Relaxed structures: Co(0001) on Ti-ended Ti2SC(0001) (211 MAX structure)

The metal film is strained to fit the substrate, and the learned potential PET-MAD placed it. DFT then relaxed the substrate's upper half and the film's two nearest planes, with the rest of the film rigid.

The substrate's slab alone (14 C, 14 S and 28 Ti atoms), relaxed in r2SCAN+rVV10:
56
Lattice="1.5977 -8.302 0 7.9886 -2.7673 0 0 0 28.5561" pbc="T T F"
S 7.988 -10.147 5.5
S 3.195 -7.38 5.5
S 6.391 -7.38 5.5
S 1.597 -4.612 5.5
S 4.793 -4.612 5.5
S 7.988 -4.612 5.5
S 3.195 -1.845 5.5
Ti 6.39 -9.224 7.005
Ti 1.597 -6.457 7.005
Ti 4.792 -6.457 7.005
Ti 7.988 -6.457 7.005
Ti 3.194 -3.69 7.005
Ti 6.39 -3.69 7.005
Ti 1.597 -0.922 7.005
C 4.793 -8.302 8.258
C 7.988 -8.302 8.258
C 3.195 -5.535 8.258
C 6.391 -5.535 8.258
C 1.597 -2.767 8.258
C 4.793 -2.767 8.258
C 0 0 8.258
Ti 7.989 -10.147 9.351
Ti 3.195 -7.38 9.351
Ti 6.391 -7.38 9.351
Ti 1.598 -4.612 9.351
Ti 4.793 -4.612 9.351
Ti 7.989 -4.612 9.351
Ti 3.195 -1.845 9.351
S 6.391 -9.224 11.041
S 1.598 -6.457 11.041
S 4.793 -6.457 11.041
S 7.989 -6.457 11.041
S 3.195 -3.69 11.041
S 6.391 -3.69 11.041
S 1.598 -0.922 11.041
Ti 7.989 -10.147 12.718
Ti 3.196 -7.38 12.718
Ti 6.391 -7.38 12.718
Ti 1.598 -4.612 12.718
Ti 4.793 -4.612 12.718
Ti 7.989 -4.612 12.718
Ti 3.196 -1.845 12.718
C 4.793 -8.302 13.901
C 7.989 -8.302 13.901
C 3.195 -5.535 13.901
C 6.391 -5.535 13.901
C 1.598 -2.768 13.901
C 4.793 -2.768 13.901
C 0 0 13.901
Ti 6.39 -9.225 14.904
Ti 1.597 -6.458 14.904
Ti 4.793 -6.457 14.904
Ti 7.988 -6.457 14.904
Ti 3.195 -3.69 14.904
Ti 6.39 -3.69 14.904
Ti 1.597 -0.923 14.904

The strained film alone (48 Co atoms), relaxed in r2SCAN+rVV10:
48
Lattice="1.5977 -8.302 0 7.9886 -2.7673 0 0 0 28.5561" pbc="T T F"
Co 7.528 -10.198 17.167
Co 3.534 -8.815 17.167
Co 5.93 -8.353 17.167
Co 8.327 -7.892 17.167
Co 1.936 -6.97 17.167
Co 4.333 -6.509 17.167
Co 6.729 -6.047 17.167
Co 2.735 -4.664 17.167
Co 5.131 -4.202 17.167
Co 7.528 -3.741 17.167
Co 1.137 -2.819 17.167
Co 3.534 -2.358 17.167
Co 8.859 -10.66 19.104
Co 4.865 -9.276 19.104
Co 7.262 -8.815 19.104
Co 3.267 -7.431 19.104
Co 5.664 -6.97 19.104
Co 8.061 -6.509 19.104
Co 1.67 -5.586 19.104
Co 4.066 -5.125 19.104
Co 6.463 -4.664 19.104
Co 2.469 -3.28 19.104
Co 4.865 -2.819 19.104
Co 0.871 -1.435 19.104
Co 7.526 -10.2 21.164
Co 3.532 -8.816 21.164
Co 5.928 -8.355 21.164
Co 8.325 -7.894 21.164
Co 1.934 -6.972 21.164
Co 4.33 -6.51 21.164
Co 6.727 -6.049 21.164
Co 2.733 -4.665 21.164
Co 5.129 -4.204 21.164
Co 7.526 -3.743 21.164
Co 1.135 -2.821 21.164
Co 3.532 -2.359 21.164
Co 8.857 -10.661 23.167
Co 4.863 -9.278 23.167
Co 7.26 -8.816 23.167
Co 3.265 -7.433 23.167
Co 5.662 -6.972 23.167
Co 8.058 -6.51 23.167
Co 1.668 -5.588 23.167
Co 4.064 -5.127 23.167
Co 6.461 -4.665 23.167
Co 2.466 -3.282 23.167
Co 4.863 -2.821 23.167
Co 0.869 -1.437 23.167
